Relaxed structures: amorphous Fe56Co19B15W10

A learned potential made each cell by melting and quenching, and DFT then relaxed it at 0 K.

A cell of the glass, with its volume free (15 B, 19 Co, 56 Fe and 10 W atoms), relaxed in r2SCAN:
100
Lattice="10.3738 0 0 0 10.3738 0 0 0 10.3738" pbc="T T T"
Fe 9.44 1.459 0.143
Co 4.794 9.517 0.137
Fe 0.7 3.593 0.713
W 5.665 4.126 0.771
Fe 8.436 4.044 0.908
Fe 2.991 5.606 0.897
Fe 5.068 7.024 0.941
Co 2.749 8.217 0.895
W 0.73 9.783 1.035
Fe 5.126 1.612 1.129
Fe 3.081 0.382 1.241
Fe 7.072 8.404 1.24
B 1.284 1.615 1.299
Co 9.441 7.94 1.645
Fe 8.677 10.233 1.732
Fe 10.042 5.579 1.759
Fe 7.32 6.062 1.914
W 3.002 3.019 2.117
W 7.425 2.124 2.157
B 1.538 4.784 2.181
B 3.391 7.052 2.44
Fe 4.597 8.887 2.42
Fe 9.977 1.693 2.513
Fe 1.223 7.147 2.513
B 6.825 4.204 2.7
Fe 4.823 5.429 2.749
Fe 6.485 10.155 2.711
B 8.115 8.849 3.116
Fe 1.77 0.898 3.222
Fe 5.154 3.124 3.335
Fe 2.451 9.053 3.274
Fe 8.799 4.405 3.405
Fe 4.246 0.79 3.51
Co 6.383 7.708 3.485
Fe 0.745 3.498 3.638
Fe 8.84 6.91 3.72
W 10.293 9.364 3.73
Fe 2.668 5.325 3.771
B 6.276 1.316 4.043
Fe 8.31 0.619 4.245
B 9.132 2.519 4.175
Fe 6.557 5.482 4.339
Fe 4.11 7.289 4.382
Fe 0.424 5.764 4.732
Fe 7.194 3.137 4.848
W 2.859 2.43 4.857
Fe 0.342 1.457 5.047
Co 5.688 9.645 5.048
B 5.216 2.191 5.123
Fe 1.755 7.754 5.174
Fe 8.043 8.823 5.204
B 1.413 9.975 5.275
Co 3.442 9.768 5.421
W 4.429 4.341 5.592
Fe 9.693 3.764 5.728
Co 8.415 5.667 5.744
B 2.741 5.928 5.767
Fe 6.216 7.464 5.817
B 8.864 1.815 5.992
Fe 6.987 0.884 6.233
Co 1.62 4.253 6.174
Fe 9.86 7.626 6.197
Fe 9.809 10.163 6.52
B 5.977 2.877 6.593
Fe 3.934 7.362 6.676
Co 4.489 1.482 6.772
Co 2.041 0.755 6.939
Fe 6.39 5.208 6.953
Fe 0.239 2.27 7.428
Fe 7.863 3.179 7.35
Fe 1.491 6.522 7.366
Fe 1.908 8.885 7.353
Fe 7.45 9.195 7.521
Fe 2.808 2.859 7.632
W 4.875 9.65 7.746
Fe 9.725 5.386 7.822
Co 7.79 6.931 7.752
B 5.745 7.465 7.771
Fe 3.444 5.21 7.963
B 6.196 1.545 8.054
Fe 8.419 1.027 8.286
Fe 5.232 3.518 8.413
Co 10.139 8.014 8.445
Co 0.357 10.359 8.739
Co 1.344 4.386 8.883
Co 7.587 4.699 9.148
W 3.655 7.602 9.095
Co 9.513 3.252 9.155
Fe 5.606 5.926 9.238
Co 4.341 1.331 9.265
Co 2.63 9.904 9.382
Co 6.396 8.2 9.48
Fe 1.708 1.754 9.651
Fe 7.058 2.485 9.772
Fe 8.798 9.321 9.765
Fe 3.439 3.509 10.024
B 9.953 5.048 10.008
Fe 1.046 6.708 10.019
W 8.513 6.714 10.099
Fe 6.869 0.26 10.347

A cell of the glass, with its volume free (15 B, 19 Co, 56 Fe and 10 W atoms), relaxed in r2SCAN:
100
Lattice="10.3864 0 0 0 10.3864 0 0 0 10.3864" pbc="T T T"
Fe 9.071 2.927 0.041
B 4.049 3.611 0.01
Fe 8.529 6.641 0.377
Fe 5.899 2.886 0.639
Co 1.064 9.367 0.741
Fe 5.305 0.437 0.753
B 8.853 4.752 0.906
Fe 2.924 5.034 0.965
Co 7.507 9.617 1.031
Fe 0.442 5.111 1.194
Fe 3.361 1.96 1.3
Co 7.761 1.562 1.397
Co 0.156 1.694 1.387
Co 6.567 7.271 1.471
Fe 9.508 8.438 1.602
Fe 6.954 4.914 1.662
W 3.285 9.091 1.856
B 5.66 9.214 2.012
Fe 1.43 7.143 2.092
Fe 4.251 6.701 2.17
Co 1.587 3.34 2.29
Fe 4.784 4.098 2.422
B 5.292 1.971 2.454
W 9.052 3.419 2.702
Fe 1.692 0.695 2.764
B 6.825 2.87 2.755
Fe 8.998 6.132 2.828
Fe 9.287 0.301 2.948
Fe 6.739 0.45 3.228
Co 7.797 8.492 3.238
B 0.41 4.767 3.35
W 4.21 0.373 3.611
W 2.587 5.313 3.563
Fe 0.8 9.057 3.556
Fe 6.294 6.352 3.65
Fe 3.289 2.713 3.785
Fe 5.139 8.435 3.789
Co 0.449 2.442 4.12
Fe 2.834 8.003 4.304
Fe 7.218 4.368 4.359
Fe 5.677 2.474 4.451
B 4.35 6.534 4.494
Fe 0.613 6.686 4.582
B 8.034 10.219 4.793
Fe 4.539 4.461 5.14
Fe 8.276 6.47 5.087
Fe 9.328 8.539 5.112
W 8.115 2.112 5.176
Fe 9.821 4.577 5.189
Fe 10.113 0.321 5.277
Fe 6.76 8.513 5.349
W 2.104 0.94 5.362
Fe 6.047 0.353 5.61
Co 2.173 3.713 5.656
B 4.495 7.703 5.909
Fe 3.953 9.667 5.899
Fe 2.945 6.16 6.089
Fe 5.937 6.165 6.151
Co 1.412 8.749 6.253
Fe 10.309 2.589 6.449
W 4.221 2.133 6.478
Co 6.396 3.724 6.557
Fe 10.197 6.845 7.033
Fe 8.253 5.064 7.141
B 9.921 9.027 7.094
B 6.577 1.764 7.164
Fe 8.036 7.731 7.201
W 8.081 10.379 7.165
Co 0.911 4.641 7.366
Co 5.763 8.505 7.426
Co 0.244 0.555 7.644
Fe 1.961 2.482 7.749
Fe 2.649 0.285 7.76
Fe 3.449 8.524 7.913
Fe 8.454 2.555 7.952
Fe 5.153 0.26 8.138
B 6.03 5.105 8.077
Fe 4.525 6.514 8.073
Fe 1.884 6.637 8.067
Fe 3.282 4.536 8.579
Co 5.585 3.193 8.675
B 8.87 6.452 8.711
Fe 1.119 8.971 8.73
B 0.043 2.434 8.763
Fe 6.787 6.849 9.008
Fe 9.19 8.541 9.137
Fe 9.937 4.768 9.227
Co 7.004 9.328 9.214
Co 3.76 1.939 9.29
Fe 6.942 1.376 9.406
Fe 7.512 4.56 9.556
B 1.584 5.381 9.722
W 9.298 0.489 9.861
Fe 1.451 0.986 9.867
Co 3.295 9.952 9.934
Co 0.337 7.028 9.994
Fe 1.585 3.345 10.057
W 2.869 7.288 10.242
Fe 5.15 5.472 10.29
Fe 5.157 8.351 10.254

A cell of the glass, with its volume free (15 B, 19 Co, 56 Fe and 10 W atoms), relaxed in r2SCAN:
100
Lattice="10.3818 0 0 0 10.3818 0 0 0 10.3818" pbc="T T T"
W 8.585 3.576 0.025
Co 7.709 7.872 0.105
Fe 1.521 7.694 0.305
Co 5.972 3.953 0.805
Fe 4.107 1.452 0.912
B 6.497 6.462 0.929
Fe 5.112 8.064 1.094
Fe 6.869 1.751 1.164
B 1.858 3.947 1.228
Fe 2.974 5.931 1.217
Fe 8.307 9.939 1.16
Co 3.271 9.658 1.553
Fe 9.417 1.61 1.684
Fe 10.214 3.8 1.724
Co 8.169 5.647 1.654
W 0.644 9.893 1.721
Fe 9.584 7.869 1.939
Fe 3.766 3.757 2.122
W 0.709 5.957 2.081
Fe 1.612 1.934 2.435
Fe 7.089 7.923 2.427
Co 5.563 10.32 2.363
Co 7.853 3.551 2.731
W 5.528 5.631 2.768
Fe 2.058 7.956 2.767
Fe 5.733 2.711 3.098
B 8.77 9.491 3.241
Fe 3.845 1.382 3.415
Fe 4.524 7.962 3.439
Fe 7.695 1.036 3.455
Fe 1.688 4.149 3.568
B 7.598 6.05 3.59
Fe 3.094 6.02 3.705
Fe 9.412 5.131 3.784
Fe 10.293 0.686 3.907
Co 9.895 2.886 3.915
Fe 2.335 10.114 3.878
Co 0.246 8.739 4.115
Co 6.735 9.338 4.223
B 6.409 7.122 4.328
B 5.722 0.814 4.361
Co 8.55 7.723 4.356
Fe 4.181 3.854 4.623
Fe 0.739 6.496 4.72
Fe 1.933 2.212 4.964
Fe 6.557 4.787 5.011
Fe 4.472 9.673 4.997
B 8.611 1.831 5.095
Fe 6.552 2.383 5.443
Fe 2.489 8.004 5.426
Co 4.798 6.454 5.546
Fe 8.688 10.072 5.462
Fe 0.419 4.253 5.845
Fe 4.106 1.516 5.92
Fe 1.082 10.161 5.892
Fe 2.668 5.233 6.016
W 8.832 6.077 6.034
Co 8.529 3.617 6.09
Co 10.341 1.84 6.17
Fe 6.809 7.91 6.314
B 3.072 9.931 6.546
Co 6.245 10.348 6.458
W 9.925 8.37 6.743
Fe 4.931 3.805 7.025
Fe 8.147 1.382 7.101
Co 4.41 8.351 7.054
B 2.898 6.982 7.19
Fe 6.773 5.499 7.33
B 5.668 1.815 7.383
Fe 2.06 1.184 7.533
Fe 0.784 6.297 7.491
Fe 1.99 3.611 7.705
Fe 1.942 8.736 7.922
B 3.892 2.301 7.971
Fe 4.574 6.009 7.974
Fe 10.247 0.347 8.105
Co 10.006 2.836 8.23
Fe 7.245 3.268 8.175
Co 9.294 4.942 8.211
Fe 7.841 9.471 8.204
Co 8.385 7.133 8.281
W 4.379 0.084 8.35
B 6.592 0.763 8.46
Fe 5.981 7.905 8.833
B 5.619 4.414 9.055
Fe 2.488 6.188 9.097
B 3.088 1.658 9.373
Fe 5.506 2.249 9.488
Fe 8.381 1.207 9.596
Fe 3.672 8.264 9.626
W 10.006 8.692 9.585
Co 7.224 5.523 9.661
W 3.467 3.826 9.843
Fe 0.835 4.73 9.868
Fe 2.038 10.242 9.888
W 1.035 2.199 10.223
B 10.124 0.375 10.316
Fe 4.845 5.978 10.285
Fe 9.583 6.308 10.267
Fe 6.171 10.035 10.283

A cell of the glass, with its volume free (15 B, 19 Co, 56 Fe and 10 W atoms), relaxed in r2SCAN:
100
Lattice="10.3581 0 0 0 10.3581 0 0 0 10.3581" pbc="T T T"
Co 4.754 0.424 0.104
Co 1.237 2.267 0.097
Fe 3.49 2.747 0.07
Fe 9.913 4.266 0.309
Fe 1.777 7.718 0.634
Fe 5.026 4.943 0.697
Fe 8.694 9.835 0.838
B 0.364 6.226 1.004
B 8.023 7.743 0.978
Fe 4.194 8.727 1.026
Co 7.264 4.286 1.078
Co 6.05 7.224 1.092
Fe 2.741 0.518 1.226
W 2.145 4.817 1.174
Fe 7.993 1.976 1.599
W 5.151 2.197 1.814
B 0.225 2.767 1.809
Co 6.385 9.957 1.755
Fe 0.36 0.541 1.898
Fe 8.792 6.021 1.934
Fe 10.005 8.239 1.935
Fe 3.829 6.723 2.344
Co 2.03 9.046 2.498
Fe 2.321 2.443 2.612
B 5.453 8.315 2.822
Fe 4.313 0.05 2.929
Co 9.031 3.785 2.861
Fe 4.084 4.338 2.894
Fe 6.199 5.803 2.893
Co 7.605 7.999 2.984
Fe 8.429 10.307 3.09
W 1.231 6.628 3.222
Co 6.633 3.539 3.311
Fe 0.901 4.12 3.497
Fe 6.401 1.236 3.731
Fe 10.252 1.779 3.695
B 8.203 2.181 3.848
B 9.784 5.472 3.821
B 9.416 7.216 3.787
Fe 2.172 0.508 4.117
Fe 3.603 8.333 4.155
W 0.054 9.3 4.229
B 4.091 6.172 4.38
Fe 4.235 2.243 4.485
Co 6.038 9.487 4.52
Fe 7.969 5.562 4.656
Co 5.762 7.191 4.68
Co 2.912 4.635 4.837
Fe 5.513 4.642 5.069
B 4.016 10.23 5.067
Fe 8.277 0.567 5.28
Fe 8.01 8.148 5.328
Fe 9.358 3.002 5.455
W 1.761 2.758 5.578
Co 6.946 2.819 5.575
Fe 2.297 6.791 5.566
Fe 0.181 5.008 5.79
Fe 10.215 7.329 5.858
Fe 0.378 0.962 5.973
Fe 5.641 0.97 6.109
W 1.924 9.182 6.21
B 8.666 6.208 6.477
Fe 3.113 0.926 6.569
Fe 4.297 5.955 6.606
Fe 6.657 6.522 6.722
Fe 4.491 8.907 6.743
Fe 9.618 9.492 6.727
Fe 4.435 3.248 6.858
Fe 8.053 4.277 7.02
Fe 2.06 4.701 7.31
B 1.099 6.505 7.271
W 6.953 9.567 7.327
W 8.511 1.516 7.535
B 6.476 2.512 7.724
Fe 8.454 7.67 7.91
Fe 0.072 3.202 7.997
Co 2.873 7.194 7.967
Co 5.948 4.665 8.064
Fe 9.737 5.581 8.14
Fe 0.893 0.638 8.201
Fe 2.52 2.508 8.196
Co 4.779 1.106 8.268
Fe 0.708 8.264 8.349
W 5.366 7.28 8.73
B 5.263 9.556 8.804
Co 3.107 9.384 8.947
Fe 9.104 9.786 8.945
Fe 3.725 4.772 8.951
Fe 7.994 3.407 9.332
B 1.731 3.961 9.427
Fe 1.312 5.98 9.381
B 2.737 0.946 9.5
Fe 6.992 0.894 9.705
Fe 5.662 2.97 9.677
W 7.576 6.054 9.657
Fe 7.02 8.781 9.88
Fe 9.503 1.571 10.038
Co 9.621 7.504 10.091
Co 3.642 6.705 10.267
Fe 0.867 9.807 10.277
